Relaxed point defects in GaAlN2 (Pna21)

Each is one defect in a periodic cell, named by the atoms that it adds and removes. Nearby atoms may have rearranged, and its site needn't be the most stable one. Unless it was free, the lattice is the bulk crystal's, which may come from another functional.

N in place of one Ga atom (Al16Ga15N33, charge -3, atomic moments summing to 0.7 μB), loosely relaxed in r2SCAN+rVV10:
64
Lattice="-5.4357 -6.2724 5.0839 5.4357 -6.2724 5.0839 -5.4357 6.2724 5.0839" pbc="T T T"
Ga -0.463 -0.827 2.525
N -0.412 -3.889 4.45
N -3.131 0.732 4.427
N -3.175 -2.304 4.472
N -0.527 -0.9 4.523
Ga 0.417 -5.511 5.097
Ga -2.35 -3.984 5.067
Ga 3.05 -3.947 5.051
Al -4.907 -2.375 5.141
Al 0.421 -2.358 5.105
Al -2.262 -0.801 5.096
Ga -4.967 0.761 5.088
Ga -2.233 2.351 5.06
Al -5 3.952 5.055
N -5.259 -4.199 5.443
N -2.263 -7.047 6.97
N 3.131 -7.03 6.954
N -2.228 -3.965 7.048
N 3.172 -3.979 6.999
N 0.442 -2.409 6.975
N -4.978 -2.288 7.035
N -2.293 -0.746 6.97
N -4.962 0.825 7.049
N -2.24 2.299 7.037
N -5.012 3.844 6.952
N 0.481 -5.474 7.061
Al -5.807 -4.003 7.36
Ga -3.189 -8.63 7.607
Ga 2.266 -8.639 7.613
Ga -0.442 -7.104 7.633
N -4.892 -5.56 7.637
Al 2.283 -5.503 7.621
Al -0.439 -3.923 7.627
Al -3.171 0.767 7.619
Al -3.11 -5.52 7.668
Ga -3.157 -2.351 7.655
Ga -5.91 -0.768 7.683
Ga -0.423 -0.753 7.669
Al -5.887 2.343 7.653
N -0.622 -10.106 9.415
N -8.392 0.713 9.401
N -0.377 -3.917 9.506
N -5.898 -3.842 9.458
N -0.563 -0.951 9.53
N -3.202 0.699 9.5
N -3.24 -8.563 9.566
N -0.438 -7.141 9.594
N -2.986 -5.535 9.566
N -8.633 -2.331 9.589
N -3.209 -2.348 9.603
N -5.908 -0.849 9.625
Ga -4.951 -5.503 9.872
Al -4.998 -2.389 10.139
Al -2.244 -0.803 10.143
Al -2.229 -7.093 10.181
Ga -2.204 -3.911 10.18
Al -7.729 -0.769 10.151
N -2.275 -7.062 12.044
N -4.928 -5.469 12.013
N -4.997 -2.415 12.033
N -2.216 -3.949 12.119
Al -5.852 -3.98 12.635
Ga -3.165 -8.645 12.719
Al -3.167 -5.507 12.694

N in place of one Al atom (Al15Ga16N33, charge +2), loosely relaxed in r2SCAN+rVV10:
64
Lattice="-5.4357 -6.2724 5.0839 5.4357 -6.2724 5.0839 -5.4357 6.2724 5.0839" pbc="T T T"
Ga -0.471 -0.804 2.547
N 2.336 -5.482 4.448
N -0.482 -3.869 4.442
N -3.127 0.768 4.423
N -0.544 -0.844 4.511
N -3.524 -2.315 4.597
Ga -4.913 -5.488 5.117
Ga 0.46 -5.482 5.075
Ga -2.306 -3.963 5.115
Ga 3.177 -3.859 5.111
N -4.981 -2.353 5.079
Al 0.417 -2.354 5.102
Al -2.329 -0.751 5.115
Ga -4.913 0.776 5.116
Ga -2.214 2.364 5.081
Al -4.983 3.917 5.087
N -5.007 -2.396 6.65
N -2.25 -7.032 6.989
N 3.123 -7.045 6.991
N -2.241 -3.971 7.047
N 3.201 -3.956 7.038
N 0.419 -2.392 6.993
N -2.3 -0.736 6.978
N -5.01 3.881 6.973
N -4.933 -5.476 7.051
N 0.477 -5.475 7.055
N -4.938 0.835 7.053
N -2.192 2.323 7.068
Al -5.884 -3.957 7.547
Ga -3.18 -8.629 7.617
Ga 2.203 -8.631 7.609
Ga -0.417 -7.106 7.605
Al -3.141 -5.514 7.645
Al 2.273 -5.489 7.62
Al -0.444 -3.936 7.633
Ga -3.144 -2.355 7.565
Ga -5.895 -0.758 7.56
Ga -0.457 -0.774 7.629
Al -3.143 0.805 7.642
Al -5.895 2.365 7.631
N -5.817 -3.878 9.437
N -3.089 -5.576 9.533
N -0.422 -3.931 9.527
N -3.192 -2.314 9.522
N -5.884 -0.834 9.517
N -8.563 0.726 9.507
N -0.259 -9.887 9.61
N -3.227 -8.593 9.579
N -8.623 -2.322 9.603
N -0.473 -0.779 9.594
N -0.316 -7.365 9.678
Al -4.966 -2.354 10.114
Al -2.266 -7.134 10.199
Ga -4.973 -5.505 10.158
Ga -2.262 -3.925 10.171
Al -7.673 -0.803 10.162
Al -2.269 -0.78 10.167
N -5.002 -2.388 11.986
N -2.291 -7.033 12.058
N -4.959 -5.431 12.142
N -2.255 -3.94 12.148
Ga -3.184 -8.631 12.735
Al -3.162 -5.494 12.702
Al -5.839 -3.867 12.694

N in place of one Al atom (Al15Ga16N33, charge -2), loosely relaxed in r2SCAN+rVV10:
64
Lattice="-5.4357 -6.2724 5.0839 5.4357 -6.2724 5.0839 -5.4357 6.2724 5.0839" pbc="T T T"
Ga -0.47 -0.786 2.549
N -0.423 -3.869 4.42
N -3.324 -2.438 4.41
N -3.167 0.735 4.419
N -0.564 -0.876 4.503
Ga 3.303 -3.825 5.048
Ga -4.909 -5.416 5.089
Ga 0.498 -5.446 5.09
Ga -2.301 -3.953 5.068
Al 0.431 -2.357 5.087
Al -2.399 -0.853 5.054
Ga -5.016 0.748 5.05
Ga -2.292 2.32 5.11
Al -4.979 3.944 5.075
N -4.592 -3.091 5.171
N -2.31 -0.758 6.944
N -2.326 -7.016 6.961
N 3.141 -7.013 6.988
N -4.967 -5.455 7.05
N 0.515 -5.414 7.027
N -2.22 -3.965 7.035
N 3.237 -3.943 7.012
N 0.428 -2.378 6.975
N -4.942 0.847 7.03
N -5.014 3.89 6.964
N -2.237 2.319 7.071
Ga 2.182 -8.638 7.532
Ga -3.179 -8.612 7.633
Ga -0.445 -7.057 7.617
Al -3.172 -5.483 7.631
Al 2.282 -5.471 7.615
Al -0.436 -3.921 7.631
Ga -0.47 -0.772 7.635
Ga -5.905 -0.737 7.629
Al -3.161 0.783 7.627
Al -5.886 2.359 7.621
Al -5.873 -3.928 7.683
N -5.01 -2.352 7.747
Ga -3.159 -2.363 7.654
N -0.26 -10.09 9.408
N -0.589 -6.93 9.482
N -3.209 -5.509 9.513
N -0.407 -3.844 9.508
N -8.558 0.704 9.475
N -3.066 0.793 9.515
N -3.217 -8.564 9.587
N -5.938 -3.987 9.58
N -8.619 -2.323 9.579
N -3.08 -2.3 9.639
N -0.448 -0.785 9.592
N -5.947 -0.694 9.626
Al -4.989 -2.33 9.847
Al -2.256 -7.028 10.132
Ga -5.03 -5.536 10.178
Ga -2.239 -3.931 10.164
Al -7.697 -0.781 10.177
Al -2.227 -0.76 10.187
N -5.028 -2.353 11.878
N -2.296 -7.017 12.028
N -4.954 -5.462 12.119
N -2.233 -3.975 12.117
Al -5.836 -3.859 12.605
Ga -3.156 -8.62 12.696
Al -3.165 -5.501 12.691

N in place of one Al atom (Al15Ga16N33, charge -4), loosely relaxed in r2SCAN+rVV10:
64
Lattice="-5.4357 -6.2724 5.0839 5.4357 -6.2724 5.0839 -5.4357 6.2724 5.0839" pbc="T T T"
Ga -0.495 -0.788 2.586
N -3.929 -1.603 4.343
N -0.37 -3.964 4.45
N -2.572 -2.476 4.37
N -0.494 -0.767 4.534
N -3.107 0.903 4.457
Al -2.39 -0.77 5.04
Ga -5.016 -5.454 5.095
Ga 0.481 -5.543 5.114
Ga 3.193 -3.91 5.09
Al 0.357 -2.358 5.09
Ga -4.951 0.679 5.078
Ga -2.265 2.426 5.128
Al -5.005 3.92 5.115
Ga -2.213 -4.064 5.158
N 3.153 -7.002 6.944
N -2.326 -7.049 6.977
N 0.377 -2.417 6.984
N -2.317 -0.747 6.963
N -5.048 3.871 7.007
N -4.968 -5.472 7.062
N 0.491 -5.484 7.056
N -2.231 -4.017 7.11
N 3.164 -3.97 7.055
N -4.97 0.816 7.051
N -2.275 2.325 7.072
N -5.031 -2.408 7.219
Al -5.9 -3.92 7.62
Ga -3.22 -2.369 7.589
Ga -5.908 -0.82 7.574
Ga -0.498 -0.793 7.642
Al -3.189 0.776 7.635
Al -5.931 2.328 7.648
Ga -3.206 -8.625 7.668
Ga 2.181 -8.577 7.663
Ga -0.409 -7.139 7.745
Al -3.182 -5.528 7.677
Al 2.258 -5.522 7.678
Al -0.445 -3.977 7.681
N -0.538 -10.313 9.472
N -0.778 -6.754 9.502
N -3.264 -5.494 9.546
N -5.913 -3.887 9.524
N -0.403 -3.857 9.544
N -8.607 0.695 9.527
N -3.158 0.714 9.514
N -3.272 -8.586 9.619
N -8.667 -2.283 9.596
N -3.172 -2.323 9.598
N -0.484 -0.851 9.596
N -5.958 -0.811 9.591
Al -5.001 -2.359 10.077
Al -2.366 -7.027 10.191
Ga -5.046 -5.454 10.205
Ga -2.246 -3.951 10.163
Al -7.722 -0.797 10.192
Al -2.263 -0.794 10.165
N -5.063 -2.442 11.961
N -2.357 -7.032 12.079
N -2.265 -3.996 12.104
N -4.985 -5.466 12.152
Ga -3.211 -8.647 12.72
Al -3.198 -5.487 12.726
Al -5.904 -3.918 12.762

N in place of one Al atom (Al15Ga16N33, charge +1, atomic moments summing to 0.8 μB), loosely relaxed in r2SCAN+rVV10:
64
Lattice="-5.4357 -6.2724 5.0839 5.4357 -6.2724 5.0839 -5.4357 6.2724 5.0839" pbc="T T T"
Ga -0.478 -0.82 2.563
N 2.369 -5.473 4.442
N -0.448 -3.875 4.425
N -3.146 0.754 4.428
N -0.566 -0.854 4.523
N -3.461 -2.428 4.65
Ga -4.9 -5.528 5.125
Ga 0.489 -5.484 5.051
Ga -2.251 -4.003 5.117
Ga 3.215 -3.839 5.116
Al 0.433 -2.353 5.091
Al -2.365 -0.785 5.123
Ga -4.986 0.804 5.066
Ga -2.237 2.352 5.089
Al -4.983 3.933 5.088
N -4.825 -2.611 5.193
N -4.934 -2.508 6.667
N -2.282 -7.026 6.935
N 3.117 -7.056 7.004
N 0.497 -5.438 7.004
N 3.214 -3.958 7.044
N 0.425 -2.378 6.977
N -2.304 -0.749 6.988
N -4.928 0.831 7.035
N -5.007 3.875 6.975
N -4.944 -5.502 7.06
N -2.221 -3.993 7.055
N -2.182 2.324 7.081
Ga -5.876 -0.787 7.493
Ga -3.168 -8.617 7.613
Ga 2.188 -8.642 7.637
Ga -0.46 -7.026 7.64
Al -3.153 -5.521 7.644
Al 2.267 -5.49 7.62
Al -5.877 -3.981 7.578
Al -0.429 -3.924 7.63
Ga -3.124 -2.38 7.596
Ga -0.458 -0.774 7.633
Al -3.141 0.803 7.638
Al -5.888 2.351 7.618
N -0.559 -6.947 9.533
N -3.189 -5.52 9.53
N -5.846 -3.866 9.461
N -0.436 -3.846 9.515
N -3.205 -2.302 9.543
N -5.871 -0.836 9.482
N -8.55 0.708 9.497
N -3.208 -8.576 9.575
N -8.627 -2.331 9.588
N -0.475 -0.785 9.597
N -0.181 -9.98 9.662
Al -4.98 -2.345 10.142
Al -7.663 -0.816 10.135
Al -2.283 -7.044 10.154
Ga -5.018 -5.493 10.174
Ga -2.269 -3.917 10.163
Al -2.267 -0.779 10.177
N -2.291 -7.037 12.04
N -5.024 -2.354 12.025
N -2.255 -3.944 12.144
N -4.965 -5.426 12.156
Ga -3.177 -8.63 12.719
Al -3.158 -5.501 12.697
Al -5.828 -3.855 12.736

N in place of one Al atom (Al15Ga16N33, charge -1, atomic moments summing to 0.7 μB), loosely relaxed in r2SCAN+rVV10:
64
Lattice="-5.4357 -6.2724 5.0839 5.4357 -6.2724 5.0839 -5.4357 6.2724 5.0839" pbc="T T T"
Ga -0.466 -0.787 2.552
N -0.42 -3.862 4.415
N -3.395 -2.479 4.415
N -3.171 0.724 4.422
N -0.563 -0.887 4.506
N -4.711 -2.782 5.015
Ga -4.925 -5.488 5.087
Ga 0.503 -5.452 5.092
Ga -2.242 -3.982 5.074
Ga 3.301 -3.835 5.068
Al 0.448 -2.359 5.091
Al -2.39 -0.845 5.064
Ga -5.016 0.749 5.057
Ga -2.294 2.316 5.119
Al -4.979 3.935 5.076
N -2.313 -0.764 6.946
N -2.324 -7.017 6.964
N 3.141 -7.018 6.998
N -4.964 -5.443 7.038
N 0.511 -5.415 7.027
N -2.229 -3.963 7.029
N 3.237 -3.95 7.021
N 0.429 -2.383 6.977
N -4.938 0.845 7.032
N -5.01 3.894 6.964
N -2.227 2.317 7.084
Ga 2.182 -8.647 7.492
Ga -3.175 -8.614 7.632
Ga -0.449 -7.052 7.604
Al -3.17 -5.488 7.633
Al 2.277 -5.474 7.62
Al -0.438 -3.922 7.633
Ga -0.473 -0.783 7.621
Ga -5.901 -0.741 7.63
Al -3.157 0.782 7.629
Al -5.879 2.359 7.612
Al -5.885 -3.939 7.706
N -5.011 -2.368 7.726
Ga -3.156 -2.362 7.672
N -0.168 -10.043 9.425
N -0.574 -6.953 9.485
N -3.207 -5.519 9.515
N -0.413 -3.85 9.511
N -8.566 0.716 9.499
N -3.055 0.795 9.519
N -3.197 -8.578 9.589
N -5.937 -3.996 9.593
N -8.621 -2.326 9.582
N -3.085 -2.306 9.648
N -0.459 -0.786 9.584
N -5.944 -0.695 9.62
Al -4.994 -2.335 9.842
Al -2.253 -7.034 10.14
Ga -5.026 -5.542 10.189
Ga -2.243 -3.941 10.169
Al -7.692 -0.789 10.182
Al -2.237 -0.766 10.194
N -5.032 -2.346 11.873
N -2.295 -7.018 12.035
N -4.955 -5.466 12.136
N -2.231 -3.979 12.128
Al -5.826 -3.857 12.583
Ga -3.155 -8.622 12.7
Al -3.163 -5.505 12.7

N in place of one Al atom (Al15Ga16N33, charge -3, atomic moments summing to 0.7 μB), loosely relaxed in r2SCAN+rVV10:
64
Lattice="-5.4357 -6.2724 5.0839 5.4357 -6.2724 5.0839 -5.4357 6.2724 5.0839" pbc="T T T"
Ga -0.489 -0.792 2.576
N -2.922 -2.474 4.303
N -0.43 -3.924 4.442
N -3.96 -1.5 4.446
N -3.111 0.874 4.442
N -0.536 -0.821 4.535
Ga 0.458 -5.526 5.105
Ga -5.012 -5.443 5.094
Ga 3.211 -3.901 5.089
Al 0.385 -2.367 5.099
Al -2.365 -0.745 5.105
Ga -4.964 0.712 5.089
Ga -2.269 2.414 5.119
Al -5.003 3.924 5.113
Ga -2.251 -4.004 5.155
N -2.308 -7.048 6.977
N 3.137 -7.022 6.964
N 0.392 -2.416 6.985
N -2.298 -0.757 6.992
N -5.04 3.869 7.004
N -4.971 -5.479 7.064
N 0.49 -5.476 7.051
N -2.237 -3.999 7.1
N 3.18 -3.97 7.051
N -4.948 0.809 7.058
N -2.262 2.32 7.064
N -5.015 -2.413 7.203
Ga 2.25 -8.683 7.502
Al -5.889 -3.919 7.625
Ga -3.22 -2.367 7.632
Ga -5.899 -0.829 7.57
Al -3.174 0.778 7.649
Al -5.895 2.313 7.633
Ga -3.191 -8.624 7.661
Al -3.181 -5.532 7.662
Al 2.262 -5.503 7.656
Al -0.442 -3.968 7.668
Ga -0.474 -0.797 7.658
Ga -0.401 -7.122 7.761
N -0.513 -10.285 9.472
N -0.767 -6.768 9.536
N -3.275 -5.512 9.532
N -5.909 -3.895 9.533
N -0.401 -3.854 9.531
N -8.596 0.72 9.532
N -3.165 0.73 9.526
N -3.266 -8.591 9.613
N -8.663 -2.286 9.6
N -3.169 -2.329 9.627
N -5.951 -0.812 9.59
N -0.484 -0.842 9.608
Ga -2.239 -3.979 10.131
Al -5.003 -2.359 10.095
Al -2.37 -7.035 10.197
Ga -5.058 -5.478 10.199
Al -7.715 -0.789 10.191
Al -2.267 -0.782 10.169
N -5.029 -2.43 11.996
N -2.348 -7.041 12.084
N -4.973 -5.47 12.146
N -2.215 -4.042 12.073
Ga -3.198 -8.652 12.725
Al -3.186 -5.504 12.728
Al -5.894 -3.923 12.758

Ga in place of one N atom (Al16Ga17N31, charge +2), loosely relaxed in r2SCAN+rVV10:
64
Lattice="-5.4357 -6.2724 5.0839 5.4357 -6.2724 5.0839 -5.4357 6.2724 5.0839" pbc="T T T"
Ga -0.429 -0.777 2.561
N -3.045 -2.316 4.345
N -0.399 -3.893 4.439
N -3.155 -5.503 4.465
N -0.447 -0.81 4.505
N -3.135 0.729 4.455
Ga -4.98 -5.469 5.114
Ga 0.488 -5.458 5.119
Ga -2.226 -3.924 5.097
Ga 3.173 -3.916 5.111
Al 0.452 -2.355 5.103
Al -2.228 -0.787 5.087
Ga -4.955 0.77 5.13
Ga -2.31 2.356 5.121
Al -4.99 3.916 5.105
Ga -5.065 -2.109 6.464
N 3.198 -6.963 6.929
N -2.365 -7.03 7.03
N 0.413 -2.398 6.984
N -2.225 -0.732 6.98
N -5.021 3.877 6.991
N 0.501 -5.459 7.078
N -4.97 -5.378 7.077
N -2.149 -4.021 7.051
N 3.141 -3.966 7.072
N -4.984 0.734 7.095
N -2.318 2.301 7.057
N 0.437 -8.665 7.171
Ga 2.496 -8.617 7.483
Ga -0.547 -6.958 7.543
Ga -2.998 -2.395 7.611
Ga -0.413 -0.788 7.65
Al -5.865 2.328 7.646
Ga -3.215 -8.644 7.687
Al -3.178 -5.46 7.657
Al 2.262 -5.515 7.656
Al -0.397 -3.927 7.657
Al -3.184 0.737 7.654
Al -6.044 -4.036 7.795
Ga -6.186 -0.681 7.855
Al 0.583 -8.656 9.153
N -0.433 -10.16 9.498
N -3.119 -5.538 9.524
N -0.395 -3.909 9.539
N -3.135 0.752 9.528
N -3.191 -8.595 9.627
N -5.865 -3.874 9.621
N -8.641 -2.313 9.611
N -3.203 -2.32 9.605
N -0.455 -0.815 9.601
N -0.433 -7.177 9.701
N -5.954 -0.801 9.767
Al -2.243 -0.762 10.139
Al -2.288 -7.072 10.226
Ga -4.94 -5.511 10.195
Ga -2.231 -3.952 10.15
Al -4.983 -2.341 10.242
Al -7.777 -0.776 10.237
N -2.468 -6.964 12.096
N -4.979 -5.437 12.129
N -2.198 -4.005 12.093
Ga -3.219 -8.619 12.741
Al -3.232 -5.432 12.747
Al -5.996 -4.023 12.654

Ga in place of one N atom (Al16Ga17N31, charge +4), loosely relaxed in r2SCAN+rVV10:
64
Lattice="-5.4357 -6.2724 5.0839 5.4357 -6.2724 5.0839 -5.4357 6.2724 5.0839" pbc="T T T"
Ga -0.578 -0.902 2.541
N -3.175 0.752 4.424
N -0.48 -3.872 4.454
N -3.258 -2.3 4.511
N -0.514 -0.794 4.456
Ga -5.048 -5.495 4.876
Al -5.056 -2.311 5.045
Al 0.414 -2.328 5.027
Al -5.056 3.881 5.04
Ga 0.412 -5.484 5.059
Ga -2.31 -3.912 5.077
Ga 3.105 -3.931 5.061
Al -2.31 -0.775 5.079
Ga -4.942 0.788 5.129
Ga -2.294 2.349 5.085
N -5.048 -2.366 6.935
N 0.444 -2.28 6.907
N -5.047 3.867 6.934
N 3.082 -7.005 6.954
N -2.33 -6.94 7.022
N 3.129 -3.961 7.02
N -2.328 -0.756 6.959
N -4.98 0.827 7.044
N -2.264 2.325 7.03
N 0.37 -5.449 7.068
N -2.272 -4.041 7.091
Ga -3.74 -5.497 7.334
Ga -0.376 -7.224 7.432
Al -0.388 -3.756 7.447
Ga -3.207 -8.632 7.618
Al 2.215 -5.48 7.635
Al -6.033 -3.753 7.643
Ga -3.208 -2.351 7.617
Ga -0.511 -0.749 7.596
Al -3.189 0.787 7.622
Al -5.91 2.338 7.648
Ga 2.252 -8.64 7.656
Ga -5.924 -0.751 7.651
Al -1.596 -5.497 8.451
N -0.56 -3.988 9.389
N -0.484 -10.136 9.507
N -0.618 -6.987 9.464
N -3.154 -5.529 9.487
N -5.887 -3.9 9.472
N -8.625 0.75 9.531
N -3.201 0.751 9.508
N -3.251 -8.609 9.556
N -8.693 -2.327 9.596
N -3.245 -2.294 9.556
N -5.969 -0.829 9.611
N -0.54 -0.841 9.574
Al -5.015 -2.367 10.109
Al -2.336 -0.768 10.147
Al -2.384 -7.146 10.249
Ga -5.023 -5.486 10.164
Al -7.758 -0.789 10.169
Ga -2.372 -3.82 10.261
N -4.979 -2.486 11.993
N -2.31 -7.02 12.086
N -4.975 -5.451 12.109
N -2.255 -3.955 12.154
Ga -3.205 -8.6 12.734
Al -3.196 -5.487 12.707
Al -5.924 -3.949 12.684

Ga in place of one N atom (Al16Ga17N31, charge +6), loosely relaxed in r2SCAN+rVV10:
64
Lattice="-5.4357 -6.2724 5.0839 5.4357 -6.2724 5.0839 -5.4357 6.2724 5.0839" pbc="T T T"
Ga -0.412 -0.82 2.569
N -0.388 -3.891 4.442
N -3.083 -2.318 4.431
N -3.131 0.752 4.438
N -0.447 -0.806 4.517
Ga 3.01 -4.095 4.886
Ga -4.969 -5.486 5.107
Ga 0.436 -5.469 5.142
Ga -2.226 -3.917 5.077
Al 0.441 -2.348 5.121
Al -2.24 -0.789 5.077
Ga -4.97 0.782 5.099
Al -5.014 3.922 5.11
Ga -2.333 2.365 5.163
N -2.337 -6.997 7.037
N 3.198 -6.966 6.968
N -4.952 -5.432 7.045
N -2.225 -3.947 7.033
N 3.281 -3.842 6.995
N 0.416 -2.386 6.996
N -2.293 -0.763 6.962
N -4.959 0.809 7.042
N -4.99 3.889 6.992
N 0.492 -5.436 7.074
N -2.28 2.294 7.111
N 0.454 -8.654 7.187
Ga 2.48 -8.625 7.546
Ga -0.531 -6.965 7.539
Ga -3.189 -8.622 7.647
Al -3.19 -5.427 7.622
Al -3.191 0.728 7.606
Al -5.842 2.385 7.645
Al 2.246 -5.527 7.653
Al -0.428 -3.915 7.654
Ga -0.439 -0.787 7.662
Ga -2.848 -2.35 7.77
Al -6.047 -4.313 7.913
Ga -6.03 -0.43 7.893
Al 0.597 -8.597 9.209
N -3.214 -5.414 9.494
N -0.419 -3.903 9.53
N -3.226 0.625 9.483
N -8.571 0.749 9.525
N -0.469 -10.091 9.596
N -8.657 -2.314 9.641
N -3.21 -2.32 9.638
N -0.48 -0.8 9.6
N -3.143 -8.587 9.652
N -0.518 -7.166 9.675
N -5.891 -3.867 9.652
N -5.949 -0.837 9.709
Al -2.398 -6.896 10.023
Ga -4.986 -5.507 10.239
Ga -2.224 -3.925 10.188
Al -7.777 -0.788 10.238
Al -2.243 -0.787 10.189
Al -4.978 -2.355 10.261
Ga -1.21 -8.669 11.005
N -2.206 -7.137 12.006
N -2.183 -4.007 12.12
N -4.943 -5.468 12.169
Al -3.182 -5.451 12.741
Al -5.943 -3.996 12.658
Ga -3.288 -8.623 12.831

Ga in place of one N atom (Al16Ga17N31, charge -2), loosely relaxed in r2SCAN+rVV10:
64
Lattice="-5.4357 -6.2724 5.0839 5.4357 -6.2724 5.0839 -5.4357 6.2724 5.0839" pbc="T T T"
Ga -0.582 -0.97 2.619
N -0.409 -3.902 4.446
N -3.133 0.745 4.431
N -3.22 -2.353 4.535
N -0.547 -0.904 4.613
Ga -4.985 -5.496 4.864
Ga 0.48 -5.482 5.126
Ga -2.261 -3.96 5.1
Ga 3.208 -3.905 5.093
Al -5.009 -2.396 5.105
Al 0.457 -2.373 5.102
Al -2.32 -0.806 5.118
Ga -4.966 0.783 5.102
Ga -2.317 2.377 5.124
Al -5.008 3.969 5.104
N -2.134 -7.058 6.991
N 3.021 -7.108 6.962
N 0.445 -2.37 6.963
N -5.054 -2.283 6.986
N -2.373 -0.749 6.979
N -5.025 3.755 6.969
Ga -4.932 -5.471 7.061
N 0.526 -5.446 7.075
N -2.097 -3.908 7.052
N 3.096 -3.861 7.058
N -4.958 0.817 7.057
N -2.296 2.315 7.052
Ga -0.507 -0.784 7.51
Ga -3.205 -8.572 7.623
Al 2.334 -5.489 7.623
Al -0.355 -3.889 7.646
Ga -3.212 -2.405 7.623
Ga 2.224 -8.685 7.661
Ga -0.354 -7.087 7.656
Al -2.883 -5.491 7.732
Al -6.019 -3.723 7.724
Ga -5.91 -0.727 7.662
Al -3.186 0.788 7.653
Al -5.888 2.303 7.654
N -0.469 -10.095 9.375
N -0.537 -0.878 9.438
N -8.505 0.75 9.367
N -0.379 -3.876 9.522
N -3.132 0.756 9.54
N -3.203 -8.568 9.582
N -0.444 -7.101 9.603
N -3.013 -5.514 9.623
N -5.939 -3.781 9.614
N -8.655 -2.266 9.622
N -3.212 -2.326 9.575
N -5.907 -0.791 9.609
Ga -4.979 -5.484 9.934
Al -2.23 -7.084 10.194
Ga -2.21 -3.875 10.191
Al -4.983 -2.316 10.195
Al -2.262 -0.794 10.162
Al -7.713 -0.739 10.192
N -4.974 -5.451 12.023
N -4.99 -2.413 12.048
N -2.281 -7.028 12.055
N -2.218 -3.948 12.126
Al -3.176 -5.483 12.598
Al -5.918 -3.924 12.605
Ga -3.223 -8.555 12.75

Ga in place of one N atom (Al16Ga17N31, charge -4), loosely relaxed in r2SCAN+rVV10:
64
Lattice="-5.4357 -6.2724 5.0839 5.4357 -6.2724 5.0839 -5.4357 6.2724 5.0839" pbc="T T T"
Ga -0.476 -0.824 2.534
N -3.141 -2.305 4.248
N -0.398 -3.864 4.422
N -3.209 0.752 4.374
N -0.452 -0.869 4.461
Al -4.948 -2.344 4.841
Ga -2.281 -3.878 5.042
Al -2.283 -0.777 4.983
Ga 0.449 -5.47 5.107
Ga -4.986 -5.422 5.137
Ga 3.189 -3.939 5.082
Al 0.459 -2.358 5.098
Ga -4.997 0.725 5.118
Al -5.003 3.921 5.079
Ga -2.347 2.3 5.151
N -2.072 -0.335 6.709
N -2.081 -4.2 6.904
N -2.404 -7.022 6.99
N 3.175 -6.935 6.972
N 0.497 -5.444 7.042
N 3.17 -3.984 7.039
N 0.509 -2.401 6.956
N -4.969 0.929 7.049
N -5.043 3.876 6.955
N -4.991 -5.536 7.084
Ga -4.649 -2.384 7.074
N -2.329 2.37 7.078
Ga 2.215 -8.625 7.324
Ga -0.543 -7.011 7.549
Al 2.243 -5.489 7.61
Al -3.209 -5.444 7.623
Al -0.441 -3.885 7.639
Al -3.193 0.771 7.595
Al -5.894 2.38 7.641
Ga -3.228 -8.609 7.651
Al -5.937 -4.045 7.74
Ga -0.528 -0.863 7.679
Ga -5.929 -0.699 7.699
Ga -2.556 -2.313 7.858
N -0.472 -10.185 9.426
N -0.54 -7.07 9.49
N -3.167 -5.531 9.515
N -0.4 -3.918 9.536
N -3.15 0.715 9.496
N -8.614 0.765 9.515
N -3.198 -8.594 9.603
N -5.968 -3.992 9.641
N -8.644 -2.314 9.59
N -0.422 -0.769 9.662
N -6.003 -0.749 9.714
Al -5.074 -2.374 10.094
Al -2.276 -7.056 10.173
Ga -5.008 -5.551 10.24
Ga -2.235 -3.97 10.207
N -3.237 -2.367 10.188
Al -7.779 -0.75 10.212
Al -2.245 -0.809 10.167
N -2.344 -6.982 12.051
N -5.173 -2.384 12.061
N -4.931 -5.455 12.163
N -2.202 -4.032 12.159
Al -5.955 -3.963 12.647
Ga -3.124 -8.619 12.71
Al -3.188 -5.481 12.736

Ga in place of one N atom (Al16Ga17N31, charge +3, atomic moments summing to 0.7 μB), loosely relaxed in r2SCAN+rVV10:
64
Lattice="-5.4357 -6.2724 5.0839 5.4357 -6.2724 5.0839 -5.4357 6.2724 5.0839" pbc="T T T"
Ga -0.426 -0.794 2.564
N -0.416 -3.889 4.446
N -3.119 -2.317 4.414
N -0.464 -0.82 4.509
N -3.133 0.737 4.45
Ga -4.978 -5.485 5.1
Ga 0.492 -5.444 5.127
Ga -2.242 -3.929 5.099
Ga 3.176 -3.914 5.099
Al 0.45 -2.356 5.105
Al -2.244 -0.784 5.085
Ga -4.949 0.794 5.116
Ga -2.303 2.359 5.112
Al -4.992 3.918 5.102
Ga -5.093 -2.05 6.368
N -2.346 -7.033 7.027
N 3.191 -6.967 6.952
N 0.42 -2.398 6.986
N -2.293 -0.76 6.982
N -2.309 2.296 7.046
N -5.012 3.882 6.987
N -4.95 -5.423 7.062
N 0.504 -5.44 7.081
N -2.188 -3.998 7.058
N 3.194 -3.94 7.065
N -4.976 0.786 7.085
N 0.431 -8.672 7.156
Ga 2.48 -8.612 7.507
Ga -0.536 -6.947 7.523
Ga -0.437 -0.806 7.647
Ga -3.204 -8.647 7.68
Al -3.172 -5.477 7.661
Al 2.275 -5.494 7.655
Al -0.411 -3.917 7.658
Ga -2.988 -2.398 7.705
Al -3.187 0.755 7.66
Al -5.868 2.361 7.652
Al -6.001 -4.106 7.789
Ga -6.135 -0.563 7.877
Al 0.536 -8.673 9.092
N -0.437 -10.178 9.48
N -3.117 -5.541 9.53
N -0.41 -3.904 9.538
N -8.586 0.758 9.543
N -3.137 0.753 9.535
N -3.193 -8.595 9.623
N -5.853 -3.878 9.604
N -8.641 -2.315 9.609
N -3.202 -2.322 9.638
N -0.469 -0.821 9.595
N -0.42 -7.185 9.717
N -5.94 -0.803 9.757
Al -2.287 -7.076 10.215
Ga -4.941 -5.528 10.189
Ga -2.231 -3.961 10.176
Al -4.984 -2.35 10.244
Al -7.774 -0.785 10.233
Al -2.245 -0.756 10.162
N -2.394 -6.984 12.097
N -4.976 -5.475 12.121
N -2.208 -3.997 12.119
Al -5.994 -4.054 12.635
Ga -3.208 -8.618 12.747
Al -3.224 -5.451 12.745
